Relaxed structures from a DFT study of the aqueous cleavage of the Si-N bond of Si(NHSiH3)3-NH2 (a cluster model of silicon nitride) by water (helped by HF); 3 further explicit waters

They can include metastable forms and fragments. Learned potentials proposed many of the starting structures.

The reactants' complex (1 F, 23 H, 4 N, 4 O and 4 Si atoms, singlet), relaxed in B3LYP-D4 in a continuum of water:
36
pbc="F F F"
Si 0.28 3.121 -0.057
N -0.108 1.921 -1.251
Si -0.536 0.306 -0.934
N -2.091 -0.031 -1.534
Si -3.284 1.13 -2.033
N -0.347 -0.076 0.704
Si -1.6 -0.39 1.856
N 0.64 -0.772 -1.82
O 1.191 -3.191 1.576
F 2.229 -0.816 1.671
O -0.012 -3.33 -0.865
O 3.15 -0.203 -0.664
O 2.161 1.211 3.331
H -0.814 3.275 0.933
H 0.481 4.403 -0.774
H 1.52 2.789 0.692
H -0.062 2.23 -2.224
H -2.388 -1.009 -1.56
H -2.865 1.866 -3.253
H -3.542 2.133 -0.971
H -4.531 0.383 -2.321
H 0.609 -0.277 1.045
H -0.998 -0.348 3.209
H -2.24 -1.72 1.67
H -2.667 0.636 1.753
H 0.614 -0.656 -2.84
H 1.623 -0.577 -1.503
H 0.556 -3.251 2.306
H 1.595 -2.281 1.654
H 0.445 -1.781 -1.603
H 0.342 -4.115 -1.307
H 0.416 -3.319 0.031
H 2.852 -0.41 0.267
H 3.32 0.751 -0.671
H 1.871 1.955 2.783
H 2.191 0.442 2.704

The products' complex (1 F, 23 H, 4 N, 4 O and 4 Si atoms, singlet), relaxed in B3LYP-D4 in a continuum of water:
36
pbc="F F F"
Si 1.437 -0.404 -2.242
N 0.454 -0.259 -0.832
Si -0.141 1.202 -0.159
N 0.764 1.565 1.254
Si 2.206 0.767 1.777
N 0.095 2.466 -1.297
Si 1.246 3.75 -1.169
N -2.783 -1.36 -0.939
O -0.714 -1.972 2.634
F -0.824 -2.704 0.157
O 0.621 -4.425 -1.186
O -2.403 0.144 2.595
O -1.75 1.07 0.187
H 2.609 0.505 -2.19
H 1.923 -1.806 -2.321
H 0.709 -0.105 -3.505
H 0.124 -1.144 -0.423
H 0.417 2.303 1.868
H 2.781 1.557 2.894
H 3.206 0.667 0.686
H 1.961 -0.615 2.275
H -0.506 2.486 -2.121
H 2.622 3.239 -0.947
H 0.944 4.69 -0.056
H 1.214 4.511 -2.443
H -2.569 -0.386 -0.642
H -3.714 -1.629 -0.607
H -2.763 -1.419 -1.962
H -2.037 -1.993 -0.519
H -0.722 -2.277 1.682
H 1.263 -3.893 -1.679
H 0.085 -3.76 -0.678
H -1.771 -0.621 2.681
H -2.177 0.746 3.32
H 0.194 -1.673 2.792
H -1.999 0.779 1.112

An intermediate (1 F, 23 H, 4 N, 4 O and 4 Si atoms, singlet), relaxed in B3LYP-D4 in a continuum of water:
36
pbc="F F F"
Si 2.045 1.673 -2.291
N 0.825 0.568 -1.738
Si -0.127 0.813 -0.274
N -1.354 2.047 -0.233
Si -1.156 3.667 0.321
N 0.211 -0.171 1.116
Si 1.399 0.125 2.324
N -1.452 -0.512 -0.9
O -1.252 -3.234 1.621
F 1.059 1.981 0.271
O -3.128 -1.21 1.496
O -0.04 -3.175 -0.83
O 2.306 -1.827 -1.144
H 1.606 3.09 -2.354
H 2.405 1.255 -3.674
H 3.274 1.605 -1.464
H 0.366 0.07 -2.501
H -2.303 1.803 -0.506
H -0.213 4.474 -0.496
H -0.705 3.765 1.735
H -2.491 4.321 0.235
H -0.307 -1.038 1.239
H 1.341 -1.017 3.279
H 2.788 0.19 1.795
H 1.171 1.369 3.107
H -1.03 -1.438 -1.065
H -2.188 -0.661 -0.191
H -0.754 -3.258 0.767
H -0.576 -3.184 2.313
H -1.917 -0.233 -1.768
H -2.847 -0.505 2.099
H -2.452 -1.922 1.614
H -0.037 -3.977 -1.374
H 0.865 -2.781 -0.919
H 1.855 -0.956 -1.284
H 2.815 -1.718 -0.326

An intermediate (1 F, 23 H, 4 N, 4 O and 4 Si atoms, singlet), relaxed in B3LYP-D4 in a continuum of water:
36
pbc="F F F"
Si 1.931 -1.259 0.951
N 0.439 -1.557 0.108
Si -1.056 -0.655 0.356
N -1.874 0.033 -1.022
Si -1.682 1.606 -1.7
N -1.844 -0.705 1.915
Si -1.551 0.24 3.327
N -2.064 -2.421 -0.087
O 1.15 -1.048 -2.625
F 3.524 2.796 1.298
O 2.709 1.194 -2.587
O -0.132 0.804 0.706
O 1.792 2.401 -0.337
H 2.736 -0.188 0.322
H 1.75 -0.918 2.384
H 2.717 -2.52 0.876
H 0.325 -2.553 -0.08
H -2.562 -0.535 -1.513
H -2.719 1.753 -2.757
H -1.881 2.698 -0.711
H -0.36 1.832 -2.338
H -2.556 -1.42 2.059
H -2.617 -0.075 4.312
H -0.237 -0.02 3.973
H -1.598 1.7 3.037
H -3.082 -2.309 -0.061
H -1.838 -2.775 -1.022
H 0.853 -1.19 -1.69
H 0.335 -0.872 -3.119
H -1.84 -3.173 0.572
H 3.624 0.89 -2.491
H 2.165 0.366 -2.627
H 1.117 1.762 0.013
H -0.626 1.531 1.11
H 2.158 1.974 -1.157
H 2.797 2.61 0.607

An intermediate (1 F, 23 H, 4 N, 4 O and 4 Si atoms, singlet), relaxed in B3LYP-D4 in a continuum of water:
36
pbc="F F F"
Si -2.446 0.106 2.691
N -1.519 1.153 1.673
Si -0.1 0.764 0.753
N 1.411 0.506 1.587
Si 2.994 0.644 0.922
N -0.044 0.693 -0.981
Si -0.01 1.84 -2.269
N 0.304 2.763 0.684
O -0.681 -2.202 -2.915
F 1.054 -2.77 0.808
O -0.558 -1.026 0.891
O -2.391 -1.828 -0.841
O 1.724 -2.481 -1.681
H -1.618 -0.646 3.67
H -3.271 -0.883 1.952
H -3.375 0.98 3.456
H -1.772 2.134 1.772
H 1.349 -0.186 2.336
H 3.994 0.567 2.017
H 3.122 1.953 0.23
H 3.345 -0.404 -0.079
H -0.099 -0.262 -1.333
H -0.132 1.1 -3.546
H -1.12 2.827 -2.168
H 1.249 2.634 -2.293
H -0.431 3.349 0.274
H 1.177 3.009 0.207
H 0.215 -2.322 -2.501
H -0.82 -2.991 -3.46
H 0.42 3.087 1.648
H -1.295 -1.337 0.285
H 0.205 -1.807 0.874
H -2.807 -2.67 -0.601
H -1.821 -2.03 -1.63
H 2.237 -1.66 -1.718
H 1.508 -2.602 -0.713
